Relaxed structures from a DFT study of S on O's site next to Sn on Zn's site in ZnO (P63mc)

They can include metastable forms, forms that only their symmetry keeps from distorting, and reference structures, such as a clean host or a free molecule. Many lattices were held, and may come from another functional. Learned potentials proposed many of the starting structures, and made any amorphous part.

A supercell with the defect (69 O, 1 S, 1 Sn and 69 Zn atoms, charge +2), relaxed in r2SCAN:
140
Lattice="0 11.2078 -5.2115 8.0885 -8.4059 -5.2115 -8.0885 -8.4059 -5.2115" pbc="T T T"
O 0.005 -9.364 -13.651
O -0.018 -3.716 -13.621
Zn 1.621 -4.675 -13.062
Zn -0.006 -7.505 -13.004
Zn -1.622 -4.685 -13.012
Zn -3.229 -1.882 -13.036
Zn -0.005 -1.845 -13.002
Zn 3.24 -1.843 -12.998
O -3.196 -7.488 -11.088
O 1.617 -4.678 -11.085
O -3.217 -1.885 -11.07
O -4.817 0.849 -11.055
O -0.038 -13.001 -11.037
O 1.618 -10.286 -11.042
O -1.618 -10.243 -11.048
O 0.011 -7.492 -11.041
O 3.224 -7.492 -11.041
O -1.62 -4.689 -11.048
O -0.003 -1.87 -11.031
O 3.238 -1.87 -11.029
O -1.629 0.944 -11.049
O 1.617 0.931 -10.978
O 4.865 0.943 -11.049
Zn 0.005 -3.754 -10.453
Zn 3.229 -3.753 -10.453
Zn -1.664 -12.086 -10.404
Zn 1.617 -12.136 -10.384
Zn 0.014 -9.35 -10.403
Zn -1.583 -6.547 -10.427
Zn 1.618 -6.534 -10.438
Zn -3.207 -3.729 -10.426
Zn -4.831 -1.011 -10.403
Zn 1.617 -0.967 -10.428
Zn -1.625 -0.927 -10.448
Zn 4.86 -0.927 -10.445
Zn -3.254 1.868 -10.422
Zn -0.029 1.885 -10.441
Zn 3.264 1.884 -10.442
Zn 6.49 1.868 -10.421
Zn -0.225 -14.806 -10.342
Zn -6.468 1.591 -10.344
O -4.743 -6.47 -8.523
O -1.596 -6.533 -8.456
O 1.618 -6.533 -8.462
O 4.831 -6.535 -8.457
O -3.214 -3.722 -8.455
O 0.004 -3.747 -8.475
O 3.233 -3.745 -8.475
O 6.451 -3.722 -8.456
O -1.629 -0.934 -8.472
O 4.865 -0.931 -8.471
O -3.261 1.867 -8.454
O 6.498 1.867 -8.453
O -1.63 4.668 -8.46
O 1.618 4.678 -8.475
O 4.869 4.666 -8.459
O -1.625 -12.129 -8.434
O 1.618 -12.134 -8.412
O -3.265 -9.326 -8.446
O 0.002 -9.348 -8.423
O 3.229 -9.349 -8.423
O -6.471 -3.769 -8.443
O -4.86 -0.956 -8.439
O 1.619 -0.946 -8.4
O -6.471 1.835 -8.415
O -0.017 1.88 -8.412
O 3.25 1.877 -8.413
O -4.83 4.69 -8.409
Zn 1.615 0.938 -8.115
Zn -0.04 -1.894 -7.872
Zn 3.279 -1.894 -7.867
Zn -1.66 0.915 -7.858
Zn 4.895 0.92 -7.855
Zn 0 3.784 -7.852
Zn 3.236 3.782 -7.857
Zn -4.8 -10.355 -7.798
Zn -1.625 -10.265 -7.814
Zn 1.613 -10.272 -7.768
Zn 4.853 -10.264 -7.814
Zn -3.149 -7.483 -7.79
Zn 0.019 -7.472 -7.832
Zn 3.213 -7.474 -7.832
Zn -1.603 -4.666 -7.829
Zn 1.62 -4.67 -7.845
Zn 4.841 -4.669 -7.834
Zn -4.818 -4.581 -7.779
Zn -6.472 -1.878 -7.797
Zn -3.232 -1.86 -7.808
Zn 6.465 -1.86 -7.807
Zn -4.848 0.905 -7.791
Zn -3.222 3.72 -7.802
Zn -1.63 6.527 -7.826
Zn 1.619 6.533 -7.818
S -6.471 -7.48 -5.942
O 0.021 -7.474 -5.852
O 3.216 -7.474 -5.851
O -1.624 -4.666 -5.854
O 1.618 -4.658 -5.867
O 4.859 -4.666 -5.857
O -0.044 -1.887 -5.886
O 3.279 -1.887 -5.884
O -1.657 0.919 -5.879
O -0.001 3.787 -5.875
O 3.237 3.788 -5.877
O -1.636 6.52 -5.859
O -3.164 -7.474 -5.837
O 6.4 -7.473 -5.837
O -4.817 -4.596 -5.824
O -3.235 -1.836 -5.838
O -3.234 3.717 -5.837
O 1.618 6.529 -5.847
O -0.034 9.255 -5.841
Zn 1.617 -1.082 -5.391
Zn -0.131 1.948 -5.377
Zn 3.365 1.949 -5.377
O 1.618 0.937 -5.29
Zn -1.56 -6.519 -5.216
Zn 1.618 -6.519 -5.237
Zn 4.797 -6.518 -5.214
Zn -0.002 -3.755 -5.235
Zn 3.24 -3.755 -5.233
Zn -3.191 -3.679 -5.193
Zn -4.868 -0.943 -5.191
Zn -1.623 -0.928 -5.211
Zn 4.858 -0.928 -5.211
Zn -3.271 1.86 -5.217
Zn -1.646 4.677 -5.216
Zn 1.618 4.678 -5.207
Zn -0.023 7.393 -5.193
Zn -4.626 -6.402 -5.131
O -0.002 -3.768 -3.261
O 3.238 -3.768 -3.261
O 1.618 -1.066 -3.321
O -0.11 1.933 -3.311
O -3.231 -3.722 -3.224
O -1.59 -0.923 -3.234
Sn 1.619 0.931 -3.141
Zn -0.052 -1.949 -2.582
Zn -1.707 0.918 -2.578
Zn -0.036 3.82 -2.571
